Relaxed structures from a DFT study of a Si dangling bond (backed by three O) near the interface of SiO2 on Si(001) under 1.5% biaxial tension

They can include metastable forms and reference structures, such as a clean host or a free molecule. Learned potentials proposed many of the starting structures, and made any amorphous part.

A periodic cell (H11O138Si266, charge -1), relaxed in HSE06:
415
Lattice="11.0519 11.0519 0 -11.0519 11.0519 0 0.5807 0.1501 29.684" pbc="T T T"
O -8.192 8.313 0.194
O 2.874 8.305 0.207
O -2.601 2.74 0.295
O -2.605 13.797 0.301
Si 1.702 7.216 0.621
Si 3.988 9.445 0.645
Si 1.7 18.261 0.629
Si -1.752 9.263 0.731
Si -7.065 9.442 0.655
Si -9.729 12.326 0.722
Si 1.299 12.304 0.699
Si -6.583 15.239 0.652
Si 4.469 15.238 0.656
Si -1.746 20.3 0.743
Si -3.454 7.504 0.793
Si -3.691 12.649 0.787
Si 7.36 12.646 0.776
Si -3.459 18.55 0.791
Si -1.482 3.817 0.866
Si -1.478 14.865 0.87
Si 2.885 5.513 1.86
Si -5.374 8.329 1.94
Si 5.676 8.331 1.936
Si 2.887 16.564 1.867
Si -2.602 5.597 1.978
Si 0.095 8.335 1.956
Si -8.186 11.064 1.988
Si 2.858 11.063 1.974
Si 5.759 13.859 2.049
Si -2.601 16.647 1.978
Si 0.098 19.381 1.97
Si -2.62 11.011 2.085
Si 8.431 11.01 2.079
Si -5.293 13.864 2.052
Si 0.066 2.645 2.163
Si 0.075 13.693 2.156
Si 1.523 4.145 3.292
Si -6.749 6.876 3.258
Si -1.18 6.891 3.349
Si 4.304 6.873 3.253
Si -9.577 9.7 3.345
Si 1.473 9.7 3.336
Si 4.288 12.449 3.298
Si -6.757 12.453 3.308
Si 1.52 15.195 3.294
Si -3.972 4.223 3.38
Si -4.096 9.716 3.381
Si 6.958 9.711 3.378
Si -3.972 15.277 3.384
Si -1.184 17.938 3.358
Si -1.261 12.34 3.487
Si 9.788 12.336 3.488
Si -8.149 8.275 4.615
Si -2.64 8.289 4.647
Si 2.901 8.275 4.607
Si -2.628 2.776 4.713
Si 0.175 5.511 4.692
Si -5.404 5.55 4.695
Si -5.428 11.092 4.725
Si 5.623 11.092 4.717
Si -8.149 13.829 4.655
Si -2.625 13.829 4.714
Si 2.905 13.827 4.652
Si -5.405 16.604 4.696
Si 0.176 16.561 4.697
Si -2.641 19.342 4.651
Si 0.146 11.01 4.779
Si 0.144 22.062 4.784
Si -1.219 4.136 6.035
Si -4.01 6.927 6.024
Si 1.549 6.907 6.009
Si -6.805 9.666 6.01
Si 4.247 9.665 6.004
Si -9.524 12.446 6.034
Si 1.528 12.446 6.031
Si -4.025 12.464 6.049
Si 7.024 12.463 6.047
Si -6.776 15.207 6.022
Si -1.219 15.187 6.038
Si 4.275 15.206 6.02
Si -4.011 17.978 6.027
Si 1.548 17.959 6.014
Si -1.273 9.638 6.054
Si -1.273 20.689 6.058
Si -2.622 5.522 7.35
Si 0.145 2.757 7.391
Si 2.909 5.535 7.38
Si -5.403 8.308 7.365
Si 0.137 8.263 7.358
Si 5.648 8.31 7.364
Si -8.166 11.05 7.368
Si 2.887 11.049 7.363
Si -2.639 11.06 7.379
Si 8.411 11.06 7.38
Si -5.399 13.839 7.378
Si 0.146 13.808 7.391
Si 5.653 13.838 7.377
Si -2.621 16.575 7.352
Si 2.909 16.586 7.381
Si 0.136 19.315 7.362
Si 1.529 4.14 8.718
Si -1.236 6.885 8.697
Si 4.287 6.923 8.729
Si -4.034 9.691 8.719
Si 1.499 9.665 8.698
Si 7.017 9.691 8.719
Si -6.783 12.446 8.688
Si -1.251 12.432 8.735
Si 4.268 12.445 8.687
Si 9.799 12.432 8.735
Si -4 15.208 8.712
Si 1.529 15.192 8.719
Si 7.052 15.207 8.711
Si -1.237 17.937 8.701
Si 4.287 17.974 8.73
Si 1.498 20.717 8.702
Si 0.139 5.508 10.049
Si -2.636 8.271 10.01
Si 8.415 8.272 10.012
Si -5.424 11.094 10.047
Si 5.628 11.095 10.047
Si 2.882 8.309 10.062
Si 0.134 11.035 10.062
Si -8.133 13.815 10.059
Si -2.638 13.825 10.079
Si 2.92 13.815 10.058
Si 8.413 13.825 10.079
Si -5.367 16.588 10.061
Si 0.139 16.56 10.05
Si 5.685 16.587 10.061
Si 2.882 19.36 10.063
Si 0.133 22.087 10.064
Si 4.313 4.148 11.402
Si -1.236 4.151 11.414
Si -3.987 6.914 11.403
Si 1.522 6.879 11.388
Si 7.065 6.915 11.404
Si -1.276 9.633 11.361
Si 9.775 9.633 11.363
Si -6.805 9.732 11.393
Si 4.247 9.732 11.392
Si -9.509 12.419 11.384
Si 1.544 12.418 11.384
Si -4.07 12.471 11.414
Si 6.982 12.471 11.415
Si -1.236 15.203 11.415
Si 4.313 15.199 11.403
Si 1.522 17.93 11.39
Si 0.172 2.744 12.697
Si 2.951 5.53 12.735
Si 0.081 8.214 12.696
Si -5.4 8.341 12.663
Si 5.652 8.342 12.664
Si -2.709 11.004 12.652
Si 8.342 11.005 12.654
Si 0.172 13.795 12.697
Si 2.951 16.58 12.736
Si 0.08 19.267 12.698
Si -2.609 5.534 12.78
Si -8.162 11.084 12.811
Si 2.89 11.084 12.811
Si -5.404 13.868 12.842
Si 5.647 13.867 12.843
Si -2.609 16.587 12.78
Si -1.3 12.381 13.885
Si 9.752 12.382 13.887
Si 1.579 4.114 14.044
Si 4.332 6.993 14.034
Si 1.457 9.579 13.987
Si 1.58 15.164 14.047
Si 4.332 18.043 14.035
Si 1.457 20.632 13.989
Si -4.067 9.668 14.07
Si 6.984 9.669 14.073
Si -1.244 6.891 14.167
Si -6.789 12.488 14.223
Si 4.262 12.487 14.225
Si -3.981 15.271 14.186
Si 7.071 15.269 14.185
Si -1.244 17.943 14.17
Si -0.017 10.917 15.209
Si 11.034 10.918 15.211
Si -2.529 13.759 15.334
Si 8.521 13.759 15.336
Si 0.222 5.456 15.403
Si -2.687 8.314 15.45
Si 2.858 8.284 15.362
Si 0.222 16.506 15.404
Si 2.859 19.336 15.362
Si -5.226 5.84 15.475
Si 5.826 5.844 15.475
Si 8.363 8.314 15.452
Si -5.378 11.065 15.488
Si 5.672 11.064 15.491
Si 3.073 3.031 15.575
Si 3.071 14.08 15.581
O 1.038 0.891 15.931
O 1.039 11.946 15.923
Si -0.781 3.688 16.579
Si -0.78 14.738 16.58
Si 4.253 4.71 16.677
Si 1.802 6.643 16.708
Si -6.95 9.751 16.691
Si 4.097 9.753 16.693
Si -1.542 9.903 16.693
Si 9.508 9.904 16.692
Si -3.661 12.221 16.707
Si 7.388 12.222 16.712
Si 4.253 15.759 16.681
Si 1.804 17.694 16.707
O 2.34 2.641 17.039
Si -4.042 7.227 17.049
O 2.338 13.691 17.045
Si 0.826 2.042 17.05
Si 7.004 7.233 17.053
Si 0.824 13.089 17.051
O 3.035 5.684 17.229
O -2.586 11.075 17.211
O 8.466 11.076 17.214
O 3.035 16.736 17.232
H -7.854 10.679 17.427
H 3.187 10.683 17.418
H -1.202 4.082 17.939
O -5.967 15.109 17.917
H -1.202 15.137 17.937
O 5.085 15.113 17.925
O 1.02 7.286 17.984
O -0.933 9.105 17.987
O -4.19 13.119 17.965
O 6.861 13.121 17.97
O 1.021 18.337 17.985
O -0.932 20.16 17.989
Si -5.558 8.655 18.175
Si 5.487 8.661 18.182
O 0.338 1.273 18.382
O 0.328 12.312 18.375
Si -4.651 14.518 18.64
Si 6.4 14.518 18.648
O -3.421 4.538 18.662
O -1.398 6.561 18.735
Si -0.321 7.791 18.731
O -3.42 15.589 18.652
O -1.4 17.613 18.732
Si -0.324 18.84 18.723
Si -2.965 6.098 18.918
Si -2.969 17.149 18.917
O -4.944 9.941 19.009
O 6.096 9.952 19.011
O -6.145 7.634 19.326
O 4.904 7.636 19.328
Si 0.083 1.238 19.973
Si 0.082 12.281 19.97
O -5.113 14.197 20.135
O 5.935 14.195 20.143
O 0.114 8.271 20.206
O 0.109 19.319 20.204
O -1.511 12.23 20.323
O 9.541 12.226 20.317
O 0.759 2.576 20.541
O -3.223 6.349 20.511
Si -5.239 10.526 20.498
Si 5.804 10.525 20.507
O -10.329 10.901 20.536
O 0.721 10.9 20.538
O -6.204 11.819 20.536
O 0.76 13.634 20.511
O -3.218 17.392 20.513
O 4.845 11.822 20.557
O -7.691 13.946 20.787
O 3.36 13.952 20.807
Si -6.347 7.782 20.933
Si 4.696 7.779 20.938
Si -6.206 13.376 20.993
Si 4.845 13.378 21.009
O 1.761 4.978 21.135
O -3.823 10.99 21.094
O 7.226 10.99 21.094
O 1.766 16.033 21.126
O 3.176 7.331 21.247
Si 0.066 9.559 21.195
Si 0.054 20.616 21.174
O -5.99 9.327 21.311
O 5.063 9.322 21.314
O 3.182 18.388 21.251
Si 1.913 3.36 21.357
Si -2.28 11.287 21.411
Si 8.765 11.294 21.409
Si 1.901 14.408 21.351
O -1.506 9.873 21.463
O 9.544 9.878 21.468
O -5.38 6.818 21.784
O 5.671 6.812 21.78
Si -3.907 6.183 21.979
Si -3.913 17.227 21.978
Si 2.455 17.177 22.05
Si 2.434 6.137 22.064
O -3.99 4.626 22.445
O -3.996 15.672 22.447
O -5.693 13.565 22.512
O 5.358 13.585 22.527
O 0.823 9.236 22.561
O 0.814 20.284 22.55
O -2.2 12.032 22.828
O 8.854 12.044 22.821
O 1.677 2.904 22.882
O 3.579 5.325 22.87
O 1.62 13.966 22.868
O 3.593 16.377 22.87
O 1.387 6.759 23.102
O -3.156 7.019 23.14
O 1.416 17.804 23.11
O -3.149 18.065 23.135
Si -4.752 14.564 23.377
Si 6.31 14.576 23.382
H 2.091 3.387 23.602
H 2.066 14.384 23.608
Si 0.749 8.12 23.747
Si 0.717 19.141 23.689
O -0.815 7.782 23.986
O -0.81 18.797 23.997
O -3.736 13.626 24.215
O 7.327 13.638 24.22
Si -2.823 12.285 24.285
Si 8.224 12.286 24.28
Si 4.019 5.188 24.408
O -5.677 15.366 24.425
O 5.397 15.399 24.435
Si 4.019 16.228 24.409
Si -2.256 7.319 24.461
Si -2.276 18.365 24.469
O -3.696 10.964 24.708
O 7.361 10.966 24.698
O 1.422 19.662 25.033
O 2.792 4.33 25.061
O 4.247 6.627 25.052
O 1.441 8.588 25.081
O 2.796 15.382 25.064
O 4.212 17.69 25.056
O -2.15 5.924 25.302
O -1.577 12.567 25.272
O 9.485 12.561 25.26
O -2.163 16.978 25.315
O -2.902 8.51 25.38
O 8.192 8.54 25.368
O -5.424 8.897 25.472
O 5.666 8.859 25.451
H -8.161 10.624 25.481
Si -3.997 9.677 25.665
Si 7.047 9.674 25.653
O 0.824 2.74 25.896
O 0.81 13.817 25.892
Si 2.366 9.736 25.997
Si -6.345 7.731 26.145
Si -8.815 9.481 26.128
Si 4.671 7.754 26.158
Si 2.1 3.634 26.342
Si 2.094 14.681 26.345
Si -0.674 2.277 26.361
Si -0.673 13.321 26.378
O -1.468 3.661 26.719
Si -1.891 5.239 26.744
O -7.662 8.483 26.74
O -1.47 14.714 26.729
O 3.394 8.488 26.752
Si -1.896 16.285 26.755
O -7.82 13.755 27.025
O 3.226 13.769 27.036
O 7.032 10.337 27.147
O -5.501 6.869 27.247
O 5.566 6.867 27.237
O -4.03 10.328 27.162
O -5.579 15.216 27.154
O 5.458 15.225 27.155
O 1.209 21.121 27.247
O 1.662 4.807 27.345
O 1.179 10.038 27.262
O 1.669 15.88 27.335
O -0.438 1.163 27.536
O -0.685 6.071 27.464
O -5.61 12.506 27.495
O 5.461 12.526 27.505
O -0.681 17.129 27.46
O -3.282 5.379 27.562
O -0.445 12.235 27.563
O -3.276 16.427 27.584
Si -6.373 13.918 27.724
Si 4.671 13.917 27.729
Si -4.873 16.54 27.807
Si 6.182 16.529 27.813
Si 0.231 10.873 28.215
Si 11.28 10.901 28.239
Si -4.802 11.288 28.214
Si 6.255 11.289 28.201
Si 0.621 5.581 28.295
Si 0.621 16.632 28.295
O -0.942 9.906 28.859
O 10.169 9.882 28.859
O 1.441 6.762 29.03
O -5.844 10.348 29.033
O 5.232 10.357 29.044
O 1.443 17.831 29.014
H -3.164 18.447 29.045
H -3.171 7.389 29.051
O -3.729 12.004 29.185
O 7.347 11.996 29.169
O -6.573 14.243 29.302
O 4.47 14.253 29.306
H 2.482 2.339 29.422
O 0.056 4.501 29.351
H 2.458 13.354 29.385
O 0.061 15.563 29.359
O -5.147 16.452 29.415
O 5.909 16.454 29.418
O -10.015 11.377 29.554
O 0.966 11.362 29.594
